Relaxed crystal structures

Ag3SeCl (R3), relaxed in r2SCAN+rVV10:
{"group": "R3", "cell": {"a": 6.749, "c": 8.399}, "sites": [["Ag", "9b", 0.0189, 0.2581, 0], ["Se", "3a", 0, 0, 0.2415], ["Cl", "3a", 0, 0, 0.6844]]}

Ag2Pd3Se4 (P21/c), relaxed in r2SCAN+rVV10:
{"group": "P2_1/c", "cell": {"a": 5.694, "b": 10.45, "c": 6.375, "beta": 115.04}, "sites": [["Ag", "4e", 0.8686, 0.1955, 0.5143], ["Pd", "2d", 0.5, 0, 0.5], ["Pd", "4e", 0.2315, 0.1277, 0.9909], ["Se", "4e", 0.0361, 0.0495, 0.2466], ["Se", "4e", 0.4519, 0.1829, 0.738]]}

Au3SeCl (R3m), relaxed in r2SCAN+rVV10:
{"group": "R3m", "cell": {"a": 7.309, "c": 8.047}, "sites": [["Au", "9b", 0.1646, 0.8354, 0], ["Se", "3a", 0, 0, 0.8591], ["Cl", "3a", 0, 0, 0.4613]]}

AgRe3Se5 (P-1), relaxed in r2SCAN+rVV10:
{"group": "P-1", "cell": {"a": 6.609, "b": 6.643, "c": 9.232, "alpha": 81.3, "beta": 73.74, "gamma": 86.26}, "sites": [["Re", "2i", 0.8966, 0.2586, 0.0341], ["Re", "2i", 0.2331, 0.0447, 0.0636], ["Re", "2i", 0.1404, 0.1056, 0.7984], ["Se", "2i", 0.0146, 0.8053, 0.7133], ["Se", "2i", 0.8095, 0.3036, 0.7806], ["Se", "2i", 0.46, 0.8857, 0.8244], ["Se", "2i", 0.277, 0.3879, 0.9004], ["Se", "2i", 0.3183, 0.2329, 0.5243], ["Ag", "2i", 0.6853, 0.3692, 0.5103]]}

Pt4Se3Cl2 (I-4m2), relaxed in r2SCAN+rVV10:
{"group": "I-4m2", "cell": {"a": 3.579, "c": 30.629}, "sites": [["Pt", "4f", 0, 0.5, 0.0536], ["Pt", "4f", 0, 0.5, 0.8426], ["Se", "2a", 0, 0, 0], ["Se", "4e", 0, 0, 0.1067], ["Cl", "4e", 0, 0, 0.2091]]}

Pt4Se3Cl2 (C2/c), relaxed in r2SCAN+rVV10:
{"group": "C2/c", "cell": {"a": 25.375, "b": 4.831, "c": 6.43, "beta": 97.62}, "sites": [["Pt", "8f", 0.0543, 0.2491, 0.0278], ["Pt", "8f", 0.1569, 0.768, 0.0795], ["Se", "4e", 0, 0.0011, 0.25], ["Se", "8f", 0.108, 0.5016, 0.3051], ["Cl", "8f", 0.2076, 0.0043, 0.3542]]}

Pt4Se3Cl2 (P-3m1), relaxed in r2SCAN+rVV10:
{"group": "P-3m1", "cell": {"a": 3.671, "c": 31.189}, "sites": [["Pt", "2d", "1/3", "2/3", 0.0264], ["Pt", "2d", "1/3", "2/3", 0.19], ["Pt", "2d", "1/3", "2/3", 0.3675], ["Pt", "2c", 0, 0, 0.4135], ["Se", "2c", 0, 0, 0.0641], ["Se", "2d", "2/3", "1/3", 0.1475], ["Se", "2c", 0, 0, 0.2327], ["Cl", "2d", "2/3", "1/3", 0.3256], ["Cl", "2d", "2/3", "1/3", 0.4554]]}

Pt4Se3Cl2 (Pmmm), relaxed in r2SCAN+rVV10:
{"group": "Pmmm", "cell": {"a": 3.54, "b": 3.642, "c": 30.479}, "sites": [["Pt", "1e", 0, 0.5, 0], ["Pt", "2s", 0.5, 0, 0.1043], ["Pt", "2r", 0, 0.5, 0.2888], ["Pt", "2s", 0.5, 0, 0.3928], ["Pt", "1g", 0, 0.5, 0.5], ["Se", "2q", 0, 0, 0.0529], ["Se", "2t", 0.5, 0.5, 0.3402], ["Se", "2t", 0.5, 0.5, 0.4459], ["Cl", "2q", 0, 0, 0.1567], ["Cl", "2t", 0.5, 0.5, 0.2364]]}

Pt4Se3Cl2 (P-3m1), relaxed in r2SCAN+rVV10:
{"group": "P-3m1", "cell": {"a": 3.717, "c": 30.113}, "sites": [["Pt", "2d", "1/3", "2/3", 0.0234], ["Pt", "2d", "1/3", "2/3", 0.1983], ["Pt", "2c", 0, 0, 0.2471], ["Pt", "2c", 0, 0, 0.4141], ["Se", "2d", "2/3", "1/3", 0.2841], ["Se", "2d", "1/3", "2/3", 0.3704], ["Se", "2d", "2/3", "1/3", 0.4571], ["Cl", "2c", 0, 0, 0.0657], ["Cl", "2d", "2/3", "1/3", 0.1558]]}
